Relaxed structures from a DFT study of S substituting for Si at the coincidence interface of B20 CoSi(001) with O-terminated α-quartz SiO2(0001)

They can include metastable forms and reference structures, such as a clean host or a free molecule. Learned potentials proposed many of the starting structures, and made any amorphous part.

A slab (Co81O84SSi115, net moment 18.3 μB), relaxed in r2SCAN with the first 53 atoms held:
281
Lattice="8.7644 0 0 -4.3822 17.5288 0 0 0 35.24" pbc="T T F"
Si 1.779 1.91 15.223
Si 1.935 6.838 15.227
Si 5.923 9.866 15.174
Si 1.665 12.05 15.224
Si -2.712 14.77 15.237
Si 5.79 0.029 15.268
Si 5.902 5.007 15.296
O 5.599 11.293 15.894
O 2.257 5.487 15.989
O 2.32 0.68 16.086
O -2.026 13.551 16.119
O 5.605 1.396 16.151
O 0.958 2.953 16.174
O -3.425 15.816 16.23
O 1.158 16.252 16.186
O 5.63 6.295 16.271
O 6.083 8.739 16.335
O 1.351 13.187 16.349
O 1.503 8 16.36
O 1.635 10.843 16.373
O 6.093 3.86 16.478
Si -2.283 12.115 17.011
Si 5.41 2.585 17.376
Si 5.689 7.503 17.513
Co 2.191 9.478 17.699
Si 1.246 11.928 17.727
Si 1.324 3.064 17.773
Si 1.353 16.142 17.834
Si -3.097 16.15 17.826
Co 2.169 0.791 17.932
Co 6.529 5.221 17.875
Co 2.159 5.287 17.875
Si 1.224 7.343 17.906
Co -2.199 9.685 18.043
Co 2.145 14.01 18.05
Co 6.538 0.801 18.093
Co -2.212 14.024 18.121
Si -0.047 0.686 18.599
Si -0.047 5.081 18.567
Si -0.059 9.455 18.641
Si 4.325 13.792 18.649
Co 3.506 2.916 18.703
Si 4.292 5.077 18.677
Si 4.324 9.534 18.676
Co -0.844 11.763 18.687
Si 4.316 0.619 18.761
Co 7.871 2.94 18.836
Co -0.959 7.318 18.767
Co 3.523 7.393 18.766
Si -0.055 13.936 18.759
Co 3.342 11.687 18.855
Co -0.933 16.084 18.909
Co 3.48 16.097 18.883
O 3.846 3.496 6.538
O -0.758 5.772 6.502
O 3.69 8.12 6.611
O -0.444 11.121 6.561
O -0.391 16.177 6.608
O 7.129 1.286 6.725
O 3.47 12.956 6.708
O 6.383 2.272 7.754
O 1.078 4.445 7.756
O 1.139 9.523 7.784
O 2.354 15.031 7.895
O 2.379 5.024 8.034
Si -0.19 5.531 7.994
O 1.038 14.419 8.02
Si 3.524 3.783 8.101
Si 3.524 8.79 8.07
O 2.446 10.085 8.076
Si -0.08 10.65 8.059
Si 3.441 13.762 8.104
Si -0.117 15.639 8.1
Si 7.634 1.365 8.264
O 4.828 14.461 8.54
O 0.283 1.998 8.622
O 4.853 9.467 8.681
O 0.422 6.81 8.761
O -1.327 9.938 8.791
O -1.362 14.914 8.825
O 2.882 2.529 8.906
O 4.747 4.414 8.943
O 7.404 4.907 8.921
O 2.998 7.632 9.073
O 0.456 11.795 9.059
O 0.415 16.818 9.073
O 7.341 0.172 9.296
O 2.976 12.816 9.331
Si 6.136 9.56 9.647
Si -2.73 14.596 9.6
Si 1.5 2.198 9.67
Si 6.109 4.524 9.797
Si 1.609 7.197 9.774
Si 1.656 12.222 10.036
Si 1.652 17.112 10.054
O 6.428 8.149 10.385
O -2.52 13.223 10.432
O 1.639 0.84 10.511
O 6.428 3.105 10.526
O 1.101 8.461 10.645
O 1.169 3.409 10.688
O -3.1 15.755 10.662
O 1.895 5.975 10.789
O 5.815 10.654 10.802
O 2.117 15.767 10.815
O 2.127 10.934 10.896
O 5.867 5.637 10.953
O 5.54 0.688 11.13
O 1.072 13.333 11.068
Si -2.838 12.089 11.517
Si -2.987 17.122 11.492
Si 1.47 4.673 11.628
Si 6.084 7.112 11.562
Si 1.509 9.65 11.632
Si 5.983 2.118 11.73
Si 1.545 14.665 11.841
O 4.734 7.595 12.314
O 4.552 12.427 12.31
O 0.132 10.053 12.37
O 4.404 17.284 12.361
O 4.734 2.752 12.518
O 0.101 4.936 12.453
O -1.696 17.077 12.461
O 2.691 4.414 12.649
O -1.656 12.009 12.64
O 0.275 15.275 12.616
O 7.242 1.905 12.728
O -1.483 7.051 12.666
O 2.618 9.183 12.702
O 2.723 14.293 12.89
Si 8.181 0.798 13.449
Si 3.839 8.401 13.373
Si -0.637 11.013 13.386
Si -0.65 16.325 13.413
Si 3.779 3.597 13.492
Si -0.538 6.009 13.468
Si 3.832 13.283 13.465
O 0.701 1.519 14.086
O 0.283 17.455 14.11
O 0.656 6.791 14.222
O 4.749 9.492 14.164
O 0.44 11.907 14.206
O 4.72 4.654 14.304
O 4.941 14.137 14.267
O -1.429 10.051 14.431
O 3.054 2.634 14.542
O 3.243 7.378 14.458
O 3.067 12.247 14.476
O -1.493 15.45 14.474
O 7.266 0.055 14.584
O 7.304 5.211 14.551
Co 1.252 2.033 20.024
Si 6.476 4.248 20.008
Si 2.147 4.277 20.017
Co 5.62 6.395 20.034
Si 2.135 8.649 20.028
Co 1.223 10.753 19.994
Co 5.621 2.05 20.086
Co 1.256 6.405 20.054
Si 6.482 8.627 20.069
Co 5.625 10.807 20.118
Si -2.286 12.989 20.098
Si 2.108 13.036 20.116
Co -3.168 15.179 20.122
Si -2.279 17.413 20.116
Si 2.131 17.414 20.125
Co 1.239 15.189 20.17
Si 3.478 2.074 20.884
Si 7.875 2.071 20.901
Co 4.374 4.194 20.946
Si -0.891 6.439 20.858
Si 3.491 6.447 20.875
Si -0.913 10.829 20.861
Si 3.488 10.824 20.913
Si 3.487 15.205 20.948
Co 0.023 4.188 20.966
Co 0.01 8.588 20.967
Co 4.383 8.581 20.975
Co 0.007 12.944 21.005
Co 4.36 12.951 21.038
Si -0.914 15.202 20.968
Co 0.011 17.353 21.042
Co 4.375 17.357 21.032
Co 2.178 5.113 22.217
Co 6.565 5.113 22.181
Co -2.21 9.5 22.228
Co 2.178 9.524 22.215
Co 2.167 0.759 22.251
Co 6.571 0.763 22.269
Si 1.31 2.882 22.302
Si 5.667 2.891 22.291
Si 1.309 7.248 22.265
Si 5.693 7.249 22.276
Si 1.292 11.634 22.312
Si 5.702 11.643 22.333
Co -2.215 13.876 22.271
Co 2.189 13.881 22.286
Si -3.093 16.022 22.339
Si 1.295 16.03 22.373
Si -0.074 5.084 23.084
Si 4.312 5.07 23.09
Co -0.94 7.312 23.125
Co 3.45 7.301 23.128
Si 4.326 9.445 23.115
Si -0.088 9.468 23.096
Si -0.073 0.696 23.164
Si 4.275 0.694 23.174
Co 3.441 2.93 23.17
Co 7.789 2.953 23.154
Co -0.929 11.687 23.196
Co 3.414 11.705 23.192
Si -0.071 13.836 23.151
Si 4.323 13.835 23.171
Co -0.968 16.11 23.175
Co 3.419 16.078 23.204
Co 5.604 2.01 24.416
Co 1.247 6.378 24.404
Co 5.634 6.375 24.412
Si 2.153 8.608 24.434
Co 1.276 10.733 24.43
Co 1.239 2.021 24.453
Si 2.121 4.238 24.494
Si 6.508 4.263 24.525
Si 6.52 8.612 24.506
Co 5.628 10.747 24.459
Co 1.298 15.125 24.481
Co -3.15 15.16 24.482
Si -2.246 12.994 24.561
Si -2.286 17.382 24.618
Si 2.106 17.383 24.61
Si 2.134 12.967 24.652
Si -0.948 15.168 25.18
Si 3.473 2.078 25.342
Si 7.877 2.104 25.298
Co -0.01 4.238 25.331
Co 4.376 4.224 25.34
Si 3.524 6.441 25.308
Si -0.875 6.455 25.306
Co 4.396 8.546 25.346
Co -0.005 8.598 25.279
Si 3.515 10.822 25.349
Si -0.807 10.838 25.407
Co 4.41 12.94 25.389
Co -0.063 13.025 25.379
Si 3.539 15.132 25.402
Co 4.306 17.387 25.36
Co -0.026 17.345 25.47
Co 2.224 9.456 26.537
Co 6.482 0.997 26.641
Co 2.171 5.163 26.58
Co 6.556 5.203 26.617
Si 1.309 7.339 26.604
Co -2.169 9.506 26.616
Co 2.148 0.81 26.702
Co -2.15 13.862 26.763
Co 2.224 16.27 26.825
Si 1.251 2.968 26.89
Si 5.664 7.295 26.947
Co 1.12 11.525 26.908
Si 5.695 11.562 26.873
Co 2.264 13.755 26.868
Si 5.629 3.086 27.008
Co 0.222 15.123 27.041
Co -3.83 16.035 27.306
Si -0.114 0.832 27.439
Co 7.839 3.003 27.449
Si -1.566 16.331 27.394
Si 4.372 0.92 27.511
Co 3.432 3.028 27.472
Si 4.303 5.173 27.529
Co -0.829 7.345 27.491
Co 3.404 7.311 27.491
Si 4.361 9.425 27.531
Si -0.026 9.472 27.521
Co 3.483 11.565 27.491
Si -0.079 5.081 27.586
Si 4.501 13.615 27.628
S -0.204 13.115 27.676
Si 3.05 15.261 28.627
Si 1.54 6.395 28.739
Si 2.035 10.305 28.739

A slab (Co81O84SSi115, net moment 17.8 μB), relaxed in r2SCAN with the first 53 atoms held:
281
Lattice="8.7644 0 0 -4.3822 17.5288 0 0 0 35.24" pbc="T T F"
Si 1.779 1.91 15.223
Si 1.935 6.838 15.227
Si 5.923 9.866 15.174
Si 1.665 12.05 15.224
Si -2.712 14.77 15.237
Si 5.79 0.029 15.268
Si 5.902 5.007 15.296
O 5.599 11.293 15.894
O 2.257 5.487 15.989
O 2.32 0.68 16.086
O -2.026 13.551 16.119
O 5.605 1.396 16.151
O 0.958 2.953 16.174
O -3.425 15.816 16.23
O 1.158 16.252 16.186
O 5.63 6.295 16.271
O 6.083 8.739 16.335
O 1.351 13.187 16.349
O 1.503 8 16.36
O 1.635 10.843 16.373
O 6.093 3.86 16.478
Si -2.283 12.115 17.011
Si 5.41 2.585 17.376
Si 5.689 7.503 17.513
Co 2.191 9.478 17.699
Si 1.246 11.928 17.727
Si 1.324 3.064 17.773
Si 1.353 16.142 17.834
Si -3.097 16.15 17.826
Co 2.169 0.791 17.932
Co 6.529 5.221 17.875
Co 2.159 5.287 17.875
Si 1.224 7.343 17.906
Co -2.199 9.685 18.043
Co 2.145 14.01 18.05
Co 6.538 0.801 18.093
Co -2.212 14.024 18.121
Si -0.047 0.686 18.599
Si -0.047 5.081 18.567
Si -0.059 9.455 18.641
Si 4.325 13.792 18.649
Co 3.506 2.916 18.703
Si 4.292 5.077 18.677
Si 4.324 9.534 18.676
Co -0.844 11.763 18.687
Si 4.316 0.619 18.761
Co 7.871 2.94 18.836
Co -0.959 7.318 18.767
Co 3.523 7.393 18.766
Si -0.055 13.936 18.759
Co 3.342 11.687 18.855
Co -0.933 16.084 18.909
Co 3.48 16.097 18.883
O 3.845 3.489 6.538
O -0.763 5.77 6.506
O 3.688 8.127 6.611
O -0.451 11.111 6.557
O -0.422 16.075 6.576
O 7.139 1.266 6.732
O 3.517 12.852 6.784
O 6.395 2.263 7.752
O 1.088 4.45 7.751
O 1.148 9.533 7.791
O 1.084 14.443 7.926
O 2.404 15.056 7.936
O 2.388 5.028 8.036
Si -0.183 5.533 7.993
Si 3.531 3.784 8.101
Si 3.53 8.799 8.071
O 2.455 10.097 8.08
Si -0.075 10.658 8.058
Si 3.466 13.759 8.115
Si -0.101 15.624 8.088
Si 7.649 1.363 8.268
O 4.852 14.473 8.536
O 0.298 2.001 8.616
O 4.866 9.469 8.675
O 0.43 6.814 8.756
O -1.314 9.951 8.807
O -1.335 14.918 8.848
O 2.893 2.533 8.914
O 4.759 4.418 8.934
O 7.416 4.908 8.925
O 0.468 11.817 9.04
O 0.448 16.808 9.044
O 3.003 7.641 9.074
O 7.362 0.18 9.313
O 2.984 12.824 9.345
Si 6.142 9.565 9.65
Si -2.714 14.599 9.606
Si 1.508 2.2 9.672
Si 6.116 4.527 9.796
Si 1.615 7.199 9.771
Si 1.658 12.227 10.036
Si 1.663 17.111 10.049
O 6.433 8.153 10.387
O -2.513 13.222 10.433
O 1.642 0.84 10.511
O 6.43 3.108 10.526
O 1.103 8.458 10.648
O 1.171 3.409 10.69
O -3.091 15.754 10.668
O 1.901 5.974 10.784
O 5.81 10.655 10.805
O 2.12 15.774 10.826
O 5.869 5.641 10.95
O 2.116 10.936 10.895
O 5.529 0.691 11.114
O 1.069 13.341 11.063
Si -2.838 12.09 11.519
Si -2.985 17.125 11.494
Si 1.472 4.676 11.627
Si 6.085 7.115 11.561
Si 1.506 9.65 11.633
Si 5.978 2.115 11.723
Si 1.544 14.668 11.845
O 4.732 7.598 12.311
O 4.551 12.432 12.309
O 0.102 4.942 12.449
O 0.128 10.05 12.371
O 4.407 17.283 12.362
O 4.73 2.75 12.513
O -1.695 17.084 12.466
O -1.658 12.009 12.643
O 0.271 15.274 12.617
O 7.235 1.897 12.723
O 2.691 4.417 12.651
O -1.486 7.054 12.669
O 2.619 9.188 12.702
O 2.717 14.291 12.895
Si 8.18 0.797 13.449
Si 3.839 8.403 13.372
Si -0.638 11.012 13.387
Si -0.651 16.327 13.415
Si 3.779 3.597 13.491
Si -0.538 6.01 13.468
Si 3.831 13.284 13.467
O 0.698 1.522 14.087
O 0.285 17.456 14.109
O 0.655 6.791 14.222
O 4.75 9.492 14.163
O 0.442 11.906 14.204
O 4.721 4.652 14.303
O 4.941 14.138 14.267
O -1.427 10.051 14.434
O 3.053 2.633 14.54
O 3.241 7.379 14.456
O 3.068 12.245 14.478
O -1.494 15.452 14.475
O 7.267 0.054 14.585
O 7.303 5.21 14.55
Co 1.254 2.034 20.024
Si 2.148 4.28 20.018
Si 6.48 4.255 20.009
Co 5.618 6.396 20.039
Si 2.135 8.647 20.033
Co 1.219 10.75 19.998
Co 5.623 2.055 20.075
Co 1.252 6.405 20.06
Si 6.479 8.627 20.074
Co 5.621 10.804 20.121
Si -2.289 12.988 20.099
Si 2.108 13.035 20.117
Co -3.167 15.18 20.117
Si -2.281 17.41 20.107
Si 2.132 17.414 20.12
Co 1.238 15.191 20.168
Si 3.481 2.082 20.878
Si 7.881 2.078 20.897
Co 4.373 4.2 20.948
Si -0.894 6.44 20.866
Si 3.491 6.449 20.882
Si -0.918 10.829 20.868
Si 3.484 10.824 20.917
Si 3.491 15.202 20.945
Co 0.026 4.196 20.964
Co 0.006 8.583 20.972
Co 4.382 8.58 20.983
Co 0.006 12.947 21.001
Co 4.358 12.95 21.039
Si -0.917 15.199 20.97
Co 0.004 17.35 21.041
Co 4.383 17.357 21.024
Co 2.176 0.757 22.234
Co 6.575 0.77 22.241
Co 2.177 5.115 22.221
Co 6.568 5.116 22.193
Co -2.219 9.495 22.236
Co 2.175 9.519 22.217
Si 1.31 2.888 22.301
Si 5.682 2.905 22.268
Si 1.302 7.245 22.28
Si 5.69 7.247 22.292
Si 1.28 11.633 22.316
Si 5.693 11.643 22.344
Co -2.221 13.88 22.272
Co 2.187 13.886 22.286
Si -3.081 16.019 22.339
Si 1.297 16.038 22.363
Si -0.067 0.707 23.143
Si -0.075 5.077 23.102
Si 4.314 5.062 23.105
Co -0.947 7.308 23.15
Co 3.449 7.301 23.137
Si -0.1 9.466 23.107
Si 4.326 9.454 23.13
Si -0.091 13.847 23.141
Si 4.271 0.7 23.16
Co 3.435 2.923 23.167
Co 7.808 2.959 23.154
Co -0.948 11.676 23.179
Co 3.412 11.707 23.187
Si 4.318 13.838 23.182
Co -0.951 16.098 23.21
Co 3.424 16.084 23.188
Co 5.641 2.014 24.357
Co 1.244 6.364 24.424
Co 5.639 6.367 24.438
Si 2.151 8.606 24.446
Co 1.276 10.721 24.418
Co 1.227 2.021 24.452
Si 2.126 4.218 24.512
Si 6.518 8.624 24.529
Co 5.628 10.771 24.487
Co -3.146 15.158 24.48
Co 1.275 15.161 24.486
Si 2.123 17.44 24.544
Si 6.502 4.227 24.56
Si -2.254 13.02 24.586
Si 2.119 12.971 24.6
Si -2.277 17.384 24.578
Si 7.801 2.061 25.328
Co 4.36 4.208 25.314
Si -0.877 6.448 25.333
Si 3.505 6.432 25.292
Co -0.005 8.599 25.302
Co -0.057 13.014 25.274
Co 4.326 17.406 25.315
Si 3.539 2.038 25.374
Co -0.005 4.201 25.366
Co 4.394 8.547 25.351
Si 3.505 10.839 25.36
Si -0.799 10.867 25.431
Co 4.375 12.979 25.429
Si -0.868 15.17 25.353
Si 3.505 15.247 25.391
Co -0.02 17.37 25.39
Co 2.218 9.456 26.545
Co 2.066 0.783 26.635
Co 2.195 5.113 26.613
Si 1.321 7.328 26.617
Co -2.178 9.537 26.635
Co 6.556 5.178 26.651
Co 2.141 13.903 26.702
Co 5.774 1.709 26.765
Co 1.127 11.575 26.845
Co -2.246 13.972 26.807
Co 2.176 16.849 26.765
Si 1.284 2.915 26.932
Si 5.698 11.642 26.949
Si 5.683 7.316 26.961
Si 8.397 0.777 27.359
Co 7.804 2.993 27.428
Si 4.338 5.168 27.408
Co 0.162 15.578 27.441
Co 4.406 15.88 27.446
Si -2.039 16.222 27.427
Co 3.598 2.861 27.509
Co -0.813 7.347 27.515
Co 3.42 7.285 27.484
Si 4.345 9.441 27.527
Si -0.045 9.52 27.52
Co 3.435 11.579 27.507
Si -0.138 13.313 27.528
Si 4.14 0.358 27.622
Si -0.017 5.079 27.586
Si 4.306 13.616 27.716
S 5.776 3.495 28.248
Si 2.322 15.397 28.471
Si 1.913 10.412 28.73
Si 1.537 6.425 28.769

A slab (Co81O84SSi115, net moment 15.7 μB), relaxed in r2SCAN with the first 53 atoms held:
281
Lattice="8.7644 0 0 -4.3822 17.5288 0 0 0 35.24" pbc="T T F"
Si 1.779 1.91 15.223
Si 1.935 6.838 15.227
Si 5.923 9.866 15.174
Si 1.665 12.05 15.224
Si -2.712 14.77 15.237
Si 5.79 0.029 15.268
Si 5.902 5.007 15.296
O 5.599 11.293 15.894
O 2.257 5.487 15.989
O 2.32 0.68 16.086
O -2.026 13.551 16.119
O 5.605 1.396 16.151
O 0.958 2.953 16.174
O -3.425 15.816 16.23
O 1.158 16.252 16.186
O 5.63 6.295 16.271
O 6.083 8.739 16.335
O 1.351 13.187 16.349
O 1.503 8 16.36
O 1.635 10.843 16.373
O 6.093 3.86 16.478
Si -2.283 12.115 17.011
Si 5.41 2.585 17.376
Si 5.689 7.503 17.513
Co 2.191 9.478 17.699
Si 1.246 11.928 17.727
Si 1.324 3.064 17.773
Si 1.353 16.142 17.834
Si -3.097 16.15 17.826
Co 2.169 0.791 17.932
Co 6.529 5.221 17.875
Co 2.159 5.287 17.875
Si 1.224 7.343 17.906
Co -2.199 9.685 18.043
Co 2.145 14.01 18.05
Co 6.538 0.801 18.093
Co -2.212 14.024 18.121
Si -0.047 0.686 18.599
Si -0.047 5.081 18.567
Si -0.059 9.455 18.641
Si 4.325 13.792 18.649
Co 3.506 2.916 18.703
Si 4.292 5.077 18.677
Si 4.324 9.534 18.676
Co -0.844 11.763 18.687
Si 4.316 0.619 18.761
Co 7.871 2.94 18.836
Co -0.959 7.318 18.767
Co 3.523 7.393 18.766
Si -0.055 13.936 18.759
Co 3.342 11.687 18.855
Co -0.933 16.084 18.909
Co 3.48 16.097 18.883
O 3.845 3.487 6.538
O -0.758 5.769 6.504
O 3.69 8.126 6.611
O -0.448 11.113 6.557
O -0.419 16.074 6.573
O 7.139 1.265 6.731
O 3.514 12.848 6.783
O 6.397 2.263 7.751
O 1.089 4.448 7.752
O 1.15 9.533 7.788
O 1.085 14.441 7.926
O 2.406 15.054 7.934
O 2.389 5.027 8.036
Si -0.182 5.532 7.992
Si 3.532 3.784 8.101
Si 3.532 8.798 8.071
O 2.457 10.096 8.08
Si -0.073 10.658 8.057
Si 3.466 13.756 8.113
Si -0.1 15.623 8.085
Si 7.65 1.362 8.267
O 4.854 14.469 8.531
O 0.301 1.997 8.613
O 4.867 9.468 8.675
O 0.431 6.813 8.755
O -1.312 9.949 8.804
O -1.333 14.916 8.845
O 2.894 2.533 8.915
O 4.76 4.418 8.933
O 7.417 4.908 8.925
O 0.469 11.815 9.041
O 0.449 16.807 9.041
O 3.004 7.641 9.074
O 7.362 0.179 9.313
O 2.985 12.824 9.346
Si 6.144 9.565 9.648
Si -2.714 14.599 9.602
Si 1.508 2.202 9.672
Si 6.117 4.527 9.795
Si 1.615 7.201 9.771
Si 1.658 12.227 10.037
Si 1.662 17.112 10.047
O 6.435 8.153 10.387
O -2.514 13.226 10.436
O 1.641 0.846 10.518
O 6.43 3.108 10.526
O 1.102 8.461 10.644
O 1.169 3.415 10.684
O -3.092 15.76 10.658
O 1.9 5.979 10.788
O 5.814 10.657 10.802
O 2.119 15.775 10.826
O 5.869 5.642 10.949
O 2.118 10.938 10.898
O 5.527 0.692 11.111
O 1.069 13.342 11.062
Si -2.836 12.091 11.518
Si -2.983 17.124 11.493
Si 1.473 4.677 11.626
Si 6.086 7.115 11.561
Si 1.507 9.65 11.633
Si 5.98 2.114 11.722
Si 1.545 14.667 11.844
O 4.734 7.598 12.312
O 4.553 12.428 12.31
O 0.13 10.049 12.372
O 4.41 17.278 12.366
O 4.734 2.749 12.517
O 0.104 4.94 12.452
O -1.691 17.079 12.461
O 2.694 4.415 12.646
O -1.655 12.009 12.642
O 0.275 15.271 12.622
O 7.239 1.892 12.719
O -1.484 7.052 12.669
O 2.619 9.185 12.701
O 2.722 14.289 12.891
Si 8.181 0.794 13.448
Si 3.84 8.402 13.372
Si -0.637 11.012 13.387
Si -0.649 16.325 13.415
Si 3.78 3.596 13.49
Si -0.538 6.009 13.468
Si 3.833 13.282 13.466
O 0.699 1.521 14.086
O 0.284 17.456 14.11
O 0.655 6.791 14.223
O 4.749 9.492 14.164
O 0.442 11.906 14.205
O 4.72 4.652 14.303
O 4.942 14.136 14.266
O -1.428 10.051 14.433
O 3.053 2.634 14.54
O 3.241 7.378 14.456
O 3.068 12.246 14.478
O -1.494 15.453 14.476
O 7.267 0.054 14.585
O 7.304 5.209 14.551
Co 1.256 2.042 20.014
Si 6.482 4.246 20.014
Si 2.147 4.275 20.017
Co 5.622 6.39 20.032
Si 2.13 8.65 20.037
Co 1.226 10.769 19.983
Co 5.626 2.052 20.086
Co 1.264 6.402 20.055
Si 6.49 8.626 20.072
Co 5.617 10.799 20.114
Si -2.289 12.978 20.088
Si 2.111 13.035 20.117
Co -3.161 15.17 20.141
Si -2.28 17.418 20.121
Si 2.136 17.416 20.128
Co 1.24 15.179 20.173
Si -0.912 10.811 20.841
Si 3.473 2.069 20.881
Si 7.884 2.064 20.901
Si -0.885 6.442 20.862
Si 3.491 6.449 20.876
Si 3.478 10.82 20.913
Si 3.492 15.209 20.95
Co 0.022 4.188 20.959
Co 4.377 4.191 20.954
Co -0.003 8.591 20.958
Co 4.393 8.581 20.979
Co -0.001 12.932 21.021
Co 4.367 12.956 21.034
Si -0.905 15.217 20.978
Co 4.379 17.346 21.037
Co 0.017 17.356 21.035
Co 2.179 5.117 22.214
Co 6.568 5.113 22.186
Co -2.216 9.521 22.24
Co 2.188 9.515 22.233
Co 2.169 0.749 22.267
Co 6.579 0.76 22.273
Si 1.313 2.879 22.282
Si 5.676 2.884 22.296
Si 5.688 7.243 22.279
Si 1.308 7.256 22.26
Si 1.317 11.635 22.298
Si 5.68 11.632 22.325
Co -2.201 13.858 22.256
Co 2.207 13.886 22.285
Si -3.063 16.032 22.367
Si 1.297 16.033 22.369
Si -0.069 5.076 23.082
Si 4.311 5.076 23.09
Co -0.946 7.302 23.129
Co 3.448 7.301 23.136
Si -0.084 9.447 23.086
Si 4.316 9.447 23.122
Si -0.061 13.851 23.14
Si -0.064 0.689 23.171
Si 4.278 0.705 23.155
Co 3.438 2.944 23.151
Co 7.798 2.947 23.166
Co -0.96 11.694 23.191
Co 3.428 11.716 23.198
Si 4.347 13.832 23.178
Co -0.929 16.073 23.21
Co 3.422 16.097 23.209
Co 1.215 2.028 24.431
Co 5.631 2.008 24.441
Co 1.239 6.379 24.402
Co 5.629 6.373 24.418
Si 2.144 8.62 24.436
Co 1.243 10.751 24.394
Si 2.12 4.252 24.489
Si 6.507 4.258 24.523
Si 6.515 8.599 24.505
Co 5.638 10.738 24.465
Co 1.287 15.13 24.487
Co -3.104 15.153 24.498
Si -2.254 12.992 24.577
Si -2.273 17.363 24.624
Si 2.116 17.378 24.624
Si 2.166 12.977 24.673
Si 3.482 2.118 25.3
Si 7.856 2.084 25.32
Co -0.013 4.223 25.335
Co 4.379 4.236 25.34
Si 3.515 6.443 25.309
Si -0.88 6.45 25.308
Co -0.009 8.595 25.281
Co 4.382 8.555 25.347
Co -0.014 12.963 25.288
Si 3.54 15.14 25.267
Si -0.841 15.156 25.346
Si -0.796 10.832 25.447
Si 3.5 10.824 25.364
Co 4.393 12.928 25.433
Co -0.045 17.418 25.35
Co 4.337 17.38 25.449
Co 2.161 9.489 26.537
Co 2.127 0.959 26.622
Co 2.161 5.171 26.586
Co 6.55 5.192 26.608
Si 1.296 7.346 26.606
Co -2.17 9.476 26.613
Co 6.54 0.829 26.7
Co -2.185 13.728 26.736
Co 2.297 14.002 26.817
Si 1.249 3.026 26.921
Si 5.649 7.28 26.942
Si 5.722 11.518 26.914
Co 1.105 11.681 26.906
Si 5.632 3.013 26.967
Co -1.833 16.247 27.034
Co 4.757 15.399 27.21
Co 0.624 16.079 27.26
Si 2.787 16.309 27.333
Si 4.313 0.873 27.431
Si 0.003 13.838 27.424
Si -0.05 0.969 27.514
Co 3.457 3.036 27.469
Co 7.806 3.016 27.467
Si 4.31 5.172 27.525
Co -0.846 7.335 27.493
Co 3.389 7.314 27.488
Si 4.336 9.411 27.533
Si -0.045 9.469 27.535
Co 3.427 11.495 27.544
Si -0.104 5.09 27.595
Si 4.491 13.358 27.849
S -3.261 17.006 28.62
Si 1.508 6.412 28.743
Si 1.924 10.332 28.756
